Relaxed structures: amorphous La33Si28Hf21Sr18 oxide

A learned potential made each cell by melting and quenching, and DFT then relaxed it at 0 K.

A cell of the glass, with its volume free (Hf8La12O61Si10Sr7), relaxed in r2SCAN+rVV10:
98
Lattice="11.2717 0 0 0 11.2717 0 0 0 11.2717" pbc="T T T"
La 2.415 8.483 0.003
O 5.777 7.071 0.056
O 8.569 3.186 0.387
La 7.44 5.349 0.384
Hf 11.106 10.62 0.545
Hf 1.011 5.034 0.611
O 4.664 9.39 0.605
Hf 2.3 1.981 0.696
Hf 5.177 0.118 1.01
O 6.792 1.379 0.998
O 5.281 4.367 1.044
O 0.254 3.115 1.161
O 8.884 7.017 1.183
Si 8.498 8.585 1.254
O 1.606 10.153 1.264
O 10.226 0.962 1.592
O 2.733 4.071 1.683
O 9.806 9.477 1.827
O 3.319 7.452 1.859
Hf 5.237 7.809 1.891
O 4.186 2.077 2.038
O 7.127 8.944 2.024
Si 4.273 3.7 2.071
Si 11.205 2.03 2.339
O 0.448 5.711 2.342
O 1.44 1.428 2.582
O 6.287 6.23 2.7
O 4.913 10.917 2.887
Sr 8.175 1.827 3.167
Sr 2.714 9.618 3.288
Si 10.023 9.649 3.524
O 4.632 4.2 3.609
Sr 9.494 5.782 3.642
O 10.544 2.537 3.715
O 0.317 9.986 3.823
O 7.311 4.185 3.865
Si 6.028 5.136 3.879
O 4.869 8.307 3.906
O 9.041 10.854 3.937
O 9.684 8.157 4.018
Sr 1.799 4.744 4.249
Sr 6.816 9.823 4.268
Sr 4.222 1.469 4.499
O 6.775 0.92 4.985
O 2.797 6.959 5.103
Si 4.355 7.367 5.11
La 0.48 0.823 5.19
O 5.437 6.071 5.174
O 2.86 10.873 5.345
O 2.078 2.484 5.485
O 11.03 5.553 5.506
Sr 0.331 8.047 5.542
O 8.032 8.792 6.155
O 10.478 10.174 6.332
O 7.961 5.348 6.505
O 4.586 8.244 6.484
Si 6.796 0.759 6.573
Si 9.01 9.811 6.894
O 5.44 11.169 6.977
O 1.712 5.084 7.134
Si 0.071 5.353 7.09
Hf 3.553 10.197 7.064
O 1.847 9.073 7.25
O 6.686 2.159 7.342
La 6.819 7.085 7.323
O 8.096 11.2 7.263
O 0.115 1.321 7.607
La 1.908 2.815 7.79
O 11.215 6.826 7.82
O 10.633 4.125 7.898
La 2.737 7.053 7.928
La 8.204 3.909 7.977
O 2.911 0.489 8.101
O 9.417 9.341 8.421
O 4.051 3.415 8.536
La 0.443 10.58 8.536
O 6.898 8.969 8.759
O 4.871 6.769 8.895
La 4.995 1.414 9.004
O 3.712 9.181 9.144
O 7.969 5.894 9.378
Hf 8.104 10.543 9.617
O 7.981 1.395 9.802
La 9.99 7.165 9.837
Hf 5.435 8.658 10.003
O 6.347 3.276 10.239
La 4.192 4.875 10.24
O 9.981 11.255 10.185
La 10.519 2.469 10.328
O 6.165 10.757 10.397
O 1.97 3.394 10.544
O 2.141 6.235 10.542
O 0.214 9.006 10.528
O 10.648 5.109 10.768
O 0.949 0.886 10.883
Si 7.372 2.275 11.032
O 8.449 9.09 10.987
O 3.798 0.95 11.081

A cell of the glass, with its volume free (Hf8La12O63Si11Sr7), relaxed in r2SCAN+rVV10:
101
Lattice="11.5112 0 0 0 11.5112 0 0 0 11.5112" pbc="T T T"
O 11.264 7.856 0.15
O 7.182 7.205 0.196
O 0.293 2.743 0.275
O 7.345 10.649 0.537
O 3.112 6.522 0.573
O 5.171 4.996 0.743
O 4.3 9.546 0.715
Si 3.491 4.986 0.82
O 7.653 4.096 0.898
O 2.378 11.207 0.886
O 10.603 0.371 0.987
La 7.868 1.684 1.153
La 5.19 7.581 1.195
La 2.396 1.995 1.431
La 9.329 7.857 1.545
O 10.178 5.64 1.583
Si 6.283 4.255 1.734
La 0.94 6.542 1.894
O 5.765 2.755 2.052
Si 6.977 10.368 2.164
O 2.984 4.647 2.333
O 1.677 8.977 2.254
Hf 3.387 10.242 2.381
O 7.2 8.796 2.487
O 9.558 2.113 2.631
O 10.326 9.801 2.596
O 5.531 10.863 2.665
O 8.02 11.404 2.879
O 6.332 5.286 3.046
Hf 10.106 0.253 3.095
O 3.398 0.617 3.14
O 4.292 8.437 3.423
O 11.001 7.532 3.538
O 0.573 11.477 3.597
Sr 9.864 4.154 3.721
O 0.674 5.113 3.837
Hf 0.41 9.291 3.847
O 1.939 2.507 4.048
Sr 5.64 1.387 4.256
Hf 2.428 4.365 4.32
Si 6.161 4.58 4.598
O 2.6 10.035 4.584
O 7.193 3.368 4.692
O 2.116 7.524 4.668
Sr 6.456 8.029 4.696
Hf 2.131 0.673 4.763
O 4.593 4.088 4.781
Si 3.346 8.544 4.784
O 9.893 0.006 5.201
O 10.937 2.498 5.399
O 6.382 5.795 5.674
O 3.736 0.948 5.949
La 0.204 6.634 5.853
O 0.017 9.064 5.855
Si 10.827 1.012 6.066
O 2.257 5.039 6.142
O 9.879 5.009 6.105
O 4.305 8.548 6.095
O 0.823 0.433 6.393
O 7.528 9.192 6.414
Hf 10.533 3.517 7.201
O 5.946 0.629 7.258
La 4.315 4.765 7.288
La 9.589 9.718 7.313
Si 4.367 0.98 7.465
O 10.092 1.402 7.479
La 7.981 5.716 7.669
O 9.792 7.447 7.741
Sr 1.708 9.734 7.743
La 5.879 9.639 7.83
O 4.026 2.446 8.095
O 0.59 4.169 8.195
O 0.966 6.932 8.225
O 6.24 4.324 8.439
O 3.696 11.292 8.377
Sr 7.869 1.764 8.47
O 9.158 3.842 8.527
Si 1.299 5.498 8.951
O 6.879 7.638 9.006
O 2.843 5.101 9.078
O 11.219 9.364 9.098
O 7.892 10.792 9.16
Sr 1.906 2.367 9.441
Hf 10.75 7.507 9.584
O 8.921 6.216 9.971
O 2.282 9.705 10.053
O 5.588 10.242 10.123
O 0.258 0.692 10.187
Sr 5.173 3.096 10.311
O 0.303 5.663 10.257
Si 7.874 7.489 10.273
O 9.03 8.599 10.526
Si 6.957 11.044 10.461
O 6.688 1.147 10.574
Hf 3.686 10.852 10.681
O 3.59 1.317 10.872
O 9.438 2.06 10.859
La 9.895 4.421 11.173
Si 10.898 1.458 11.304
O 3.023 3.77 11.427
La 0.451 10.059 11.457

A cell of the glass, with its volume free (Hf8La12O60Si10Sr6), relaxed in r2SCAN+rVV10:
96
Lattice="11.108 0 0 0 11.108 0 0 0 11.108" pbc="T T T"
O 2.798 5.22 0.057
Hf 4.314 6.714 0.384
O 0.092 6.668 0.545
La 4.377 2.888 0.553
O 1.22 9.614 0.617
O 5.409 5.024 0.738
O 7.426 10.916 0.821
O 9.5 9.165 0.931
Si 8.86 3.99 0.972
O 3.616 10.368 1.023
Hf 0.912 4.923 1.094
O 7.959 2.594 1.184
O 5.757 8.133 1.16
O 10.352 3.82 1.581
O 1.842 2.809 1.745
Hf 5.59 10.951 1.652
O 8.154 5.174 1.836
La 9.261 0.458 2.171
O 3.714 7.431 2.245
O 5.31 1.612 2.31
Sr 9.21 7.284 2.419
Si 5.363 7.954 2.796
La 6.276 4.192 2.912
La 2.377 9.628 2.918
O 0.987 5.454 2.962
Si 2.543 2.571 3.233
O 3.82 3.585 3.186
O 7.073 8.34 3.18
O 4.82 9.528 3.22
O 7.024 11.06 3.446
O 2.679 0.957 3.476
O 5.564 6.5 3.645
O 9.212 9.669 3.82
O 10.179 1.676 3.882
Si 7.595 9.645 4.004
Sr 2.993 5.981 4.245
La 10.333 4.579 4.402
O 7.696 4.335 4.613
O 1.778 3.096 4.731
O 9.327 6.718 4.779
O 2.775 8.352 4.767
Sr 4.739 0.366 4.903
O 1.058 10.165 5.282
O 7.093 9.329 5.516
La 7.218 6.458 5.621
La 0.115 1.26 5.749
O 0.926 5.967 5.889
Sr 10.132 8.796 5.898
O 3.805 4.29 5.974
Si 2.251 9.288 5.979
Si 2.643 3.161 6.195
Sr 7.707 2.543 6.345
O 10.051 3.251 6.292
O 3.301 1.734 6.462
O 4.899 6.536 6.587
O 3.455 10.071 6.693
O 6.167 0.713 6.837
O 9.196 11.031 6.877
O 6.286 4.37 7.067
Si 4.814 5.001 7.059
O 1.543 8.298 7.087
Si 0.993 6.747 7.266
Hf 7.206 10.22 7.342
O 1.702 3.617 7.429
O 8.239 8.252 7.602
O 10.604 7.042 7.88
O 8.452 5.658 7.962
Sr 3.959 8.006 8.234
Si 9.061 7.091 8.383
La 4.303 0.68 8.497
O 0.194 1.492 8.479
La 10.169 3.767 8.535
O 1.853 6.176 8.493
O 5.711 9.614 8.513
O 4.279 4.823 8.588
Hf 9.783 0.265 8.839
O 8.508 2.12 8.763
Hf 2.404 4.363 9.248
O 10.685 9.649 9.211
O 7.834 10.818 9.278
La 6.718 4.987 9.58
O 2.571 10.721 9.72
O 3.048 2.466 9.787
O 5.579 7.026 9.915
O 6.115 2.855 10.009
O 9 7.411 9.971
O 0.714 3.823 10.274
Hf 7.462 1.454 10.494
O 8.834 4.319 10.503
La 7.094 8.89 10.457
O 3.141 8.205 10.551
La 1.067 1.444 10.709
O 5.441 0.604 10.785
Hf 10.754 8.459 10.814
O 9.838 0.963 10.862
Si 2.697 9.701 10.951

A cell of the glass, with its volume free (Hf7La12O61Si11Sr7), relaxed in r2SCAN+rVV10:
98
Lattice="11.3225 0 0 0 11.3225 0 0 0 11.3225" pbc="T T T"
O 1.312 1.156 0.022
O 5.946 9.153 0.145
Si 6.992 10.404 0.174
O 9.977 1.279 0.376
O 9.573 5.706 0.351
O 2.835 7.542 0.497
O 3.861 4.854 0.681
O 3.907 1.743 0.827
O 3.591 10.245 0.885
Sr 1.098 10.286 0.851
O 8.283 9.773 0.96
O 0.262 3.324 1.053
O 6.414 0.255 1.19
Hf 11.241 5.366 1.228
O 5.994 6.348 1.24
O 0.33 7.521 1.332
Sr 8.239 4.219 1.743
O 5.914 3.772 1.768
Si 5.052 5.128 1.79
Si 1.89 7.394 1.806
Hf 4.471 0.283 1.975
Sr 2.455 2.916 2.244
Sr 8.777 0.47 2.307
La 7.065 8.041 2.391
O 1.864 5.971 2.618
O 2.243 8.633 2.837
O 10.382 4.861 2.934
O 11.061 10.746 2.936
O 2.84 0.622 3.289
O 4.449 5.425 3.295
O 9.348 8.599 3.29
O 7.868 6.181 3.373
O 5.195 10.324 3.634
O 5.028 1.689 3.664
Si 10.456 9.591 3.85
O 7.769 1.807 4.117
O 5.754 7.911 4.444
Si 1.945 8.777 4.441
La 10.042 6.449 4.455
Hf 2.866 5.65 4.57
O 0.295 8.64 4.579
Si 6.262 2.017 4.669
O 2.375 3.626 4.715
Si 5.784 9.449 4.875
Hf 3.93 0.285 4.996
O 7.339 9.889 5.112
O 2.33 10.16 5.141
O 9.85 10.484 5.141
La 6.454 5.738 5.201
O 2.642 7.577 5.239
O 6.237 3.452 5.431
O 11.187 2.807 5.489
O 0.837 5.425 5.478
La 0.686 0.577 5.587
Si 1.099 3.833 5.77
O 5.721 1.049 5.925
Sr 8.791 3.055 6.066
O 4.105 5.505 6.122
O 8.743 5.485 6.059
O 4.856 9.846 6.141
Si 8.649 9.83 6.095
O 2.859 1.186 6.394
O 9.085 8.304 6.385
La 4.225 3.324 7.25
O 1.592 3.635 7.306
O 6.511 6.848 7.312
O 8.445 10.754 7.378
La 4.317 7.634 7.468
O 0.426 11.259 7.718
Hf 8.584 6.829 7.777
La 6.071 11.217 8.071
O 8.377 2.222 8.331
O 10.555 6.974 8.421
La 0.699 8.796 8.42
O 6.274 3.868 8.526
O 8.758 4.85 8.681
O 2.165 6.847 8.665
La 0.077 4.856 8.809
O 4.463 1.455 8.911
O 4.786 9.573 8.875
La 2.207 0.842 9.141
Si 7.797 3.559 9.063
La 9.657 0.387 9.341
O 3.617 4.225 9.368
O 8.049 7.699 9.434
O 11.205 2.53 9.722
O 2.325 9.875 9.815
O 4.513 7.124 9.855
O 10.846 9.813 10.065
O 7.376 11.102 10.091
Sr 6.605 6.104 10.18
Hf 2.977 5.85 10.294
O 7.585 3.493 10.682
Hf 4.036 9.006 10.657
La 5.199 2.913 10.785
O 1.08 5.367 10.804
Sr 9.653 8.066 11.073
Si 11.32 2.123 11.315

A cell of the glass, with its volume free (Hf8La14O64Si10Sr7), relaxed in r2SCAN+rVV10:
103
Lattice="11.4907 0 0 0 11.4907 0 0 0 11.4907" pbc="T T T"
O 2.417 9.305 0.089
O 5.389 9.483 0.073
O 2.824 6.371 0.154
O 3.898 3.767 0.263
O 5.609 6.607 0.436
Si 5.473 11.054 0.416
O 9.49 5.874 0.805
La 0.805 7.576 0.793
La 7.518 8.297 0.76
O 4.14 0.142 1.088
Si 7.729 1.353 1.114
La 1.784 4.136 1.058
Sr 7.039 4.772 1.098
O 6.917 11.345 1.138
O 10.832 3.425 1.186
Hf 2.019 10.997 1.182
O 1.808 1.473 1.6
O 6.631 2.332 1.777
Si 10.252 4.809 1.803
La 4.131 8 1.759
O 0.14 10.364 1.751
O 8.922 1.141 2.172
O 0.139 5.607 2.223
O 9.202 9.214 2.331
La 4.271 2.25 2.417
O 7.437 6.824 2.414
O 2.715 9.916 2.684
O 5.95 9.179 2.936
Si 10.702 9.595 2.885
O 5.534 4.314 2.974
O 9.202 4.522 2.993
O 2.911 6.485 2.966
Sr 11.144 1.793 3.108
O 11.403 8.174 3.256
O 2.905 3.791 3.401
Sr 7.862 10.825 3.663
Sr 7.44 3.158 4.018
La 8.795 6.945 4.038
Hf 4.24 5.31 4.07
O 10.428 10.615 4.164
La 1.019 6.071 4.364
Si 5.837 8.677 4.507
O 3.996 1.146 4.587
O 4.954 7.294 4.566
O 0.25 3.853 4.742
La 2.852 10.534 4.763
O 1.161 0.767 4.871
O 7.342 8.524 5.148
O 5.112 9.928 5.297
O 7.302 1.056 5.478
O 8.084 5.074 5.493
O 2.817 5.28 5.589
O 10.023 1.649 5.668
La 2.28 2.86 5.745
O 5.468 4.518 5.672
O 10.602 6.418 5.865
Hf 11.212 11.415 5.95
O 0.826 9.634 6.063
La 5.267 0.644 6.468
La 10.265 3.984 6.47
Si 6.822 4.855 6.524
Hf 8.611 1.182 7.046
Sr 4.142 6.45 7.189
O 3.1 8.878 7.194
O 7.314 3.5 7.348
Si 10.805 7.014 7.346
Si 1.51 8.913 7.333
O 9.574 10.996 7.277
O 3.824 2.051 7.48
O 0.819 3.755 7.498
O 6.553 6.112 7.466
O 0.937 7.384 7.499
O 0.84 0.541 7.61
O 9.837 8.208 7.74
Sr 7.277 8.24 7.944
O 5.702 10.325 8.312
O 9.401 2.398 8.411
O 10.659 5.758 8.397
O 6.977 1.103 8.463
O 1.14 9.708 8.736
O 3.171 4.936 9.019
Hf 1.214 4.755 9.137
Si 1.186 11.401 9.052
Si 6.589 11.245 9.313
Hf 7.54 3.153 9.397
O 4.596 7.295 9.405
La 10.002 9.763 9.542
La 3.771 9.342 9.614
O 2.633 0.18 9.705
La 3.721 2.414 9.722
O 7.806 10.41 9.91
O 5.861 4.023 9.996
O 8.769 4.46 10.132
O 8.276 7.519 10.13
O 0.007 0.053 10.153
O 1.435 3.136 10.229
Hf 9.778 6.215 10.316
O 5.538 0.358 10.447
Sr 10.581 2.268 10.576
Hf 4.418 5.663 10.634
O 0.288 5.564 10.775
O 10.777 8.055 10.762
O 8.071 1.873 11.09

A cell of the glass, with its volume free (Hf8La12O63Si11Sr7), relaxed in r2SCAN+rVV10:
101
Lattice="11.4387 0 0 0 11.4387 0 0 0 11.4387" pbc="T T T"
O 1.121 1.431 0.136
O 5.121 8.005 0.059
Hf 1.778 10.879 0.056
O 8.842 1.35 0.175
La 8.817 4.711 0.286
Si 6.761 7.883 0.449
O 7.041 6.267 0.45
O 3.003 6.538 0.521
O 2.855 9.212 0.471
Si 3.72 7.935 0.959
La 3.017 2.597 1.055
O 0.095 10.354 1.248
Sr 6.728 2.021 1.297
Si 0.19 4.599 1.343
La 10.55 1.187 1.614
O 2.973 0.269 1.664
O 5.674 11.349 1.697
O 10.488 3.539 1.833
O 6.946 8.366 1.949
O 9.843 8.391 1.927
O 1.6 4.151 1.974
O 11.225 5.967 2.12
O 7.738 4.092 2.402
O 4.106 7.751 2.523
Si 10.68 9.69 2.468
Si 4.359 0.227 2.573
O 4.466 1.911 2.911
La 6.218 6.295 2.984
O 4.473 4.701 3.053
O 9.666 10.804 3.055
La 2.54 6.14 3.207
Sr 7.166 10.258 3.359
Hf 10.255 7.105 3.503
O 0.224 8.961 3.54
O 8.109 1.739 3.554
Si 8.08 3.354 3.818
O 0.277 1.223 3.914
O 8.481 6.355 3.936
O 4.21 10.839 3.93
Sr 0.202 3.53 4.097
Hf 4.31 3.304 4.567
O 2.459 3.832 4.738
O 6.729 3.759 4.724
O 9.337 3.712 4.786
O 0.414 6.618 4.782
O 6.576 8.472 4.773
La 2.216 0.148 5.093
O 9.715 8.215 5.226
O 3.268 6.427 5.306
La 9.759 0.891 5.361
O 6.074 6.194 5.526
O 4.022 1.594 5.616
Hf 0.375 8.654 5.59
O 2.242 9.28 5.631
Hf 7.886 7.423 5.661
O 11.269 10.613 5.995
Si 6.451 4.719 6.082
O 8.024 10.833 6.167
La 4.318 8.121 6.299
O 11.386 3.174 6.488
O 5.133 3.886 6.497
La 1.612 5.169 6.553
La 5.892 1.137 6.89
O 7.806 5.184 6.91
O 8.282 2.349 7.013
Hf 9.631 3.917 7.03
O 10.706 5.697 7.413
O 7.598 8.453 7.426
Si 8.013 10.037 7.609
O 4.281 10.82 7.639
O 1.73 0.262 7.729
O 2.364 7.083 7.738
O 0.228 8.642 7.656
O 10.442 1.056 8.13
Hf 11.24 10.736 8.099
O 9.395 9.988 8.485
Si 2.926 10.919 8.505
O 7.023 10.974 8.515
O 4.959 7.595 8.552
Si 1.461 8.125 8.568
O 2.507 9.344 8.836
O 1.605 4.663 8.885
O 5.92 2.091 8.951
Sr 0.801 2.353 9.111
O 9.976 3.733 9.071
Sr 7.182 6.582 9.071
La 8.462 1.544 9.338
O 5.422 4.793 9.284
Hf 11.145 5.565 9.368
La 3.576 6.11 9.695
O 0.79 7.351 9.818
Sr 5.35 9.794 9.813
Si 5.786 3.372 9.942
O 3.147 0.063 10.013
O 0.39 10.479 10.012
O 9.505 6.39 10.206
O 7.302 3.45 10.583
O 7.478 8.644 10.668
Sr 10.01 8.738 10.76
O 4.791 3.031 11.187
O 0.058 4.646 11.199
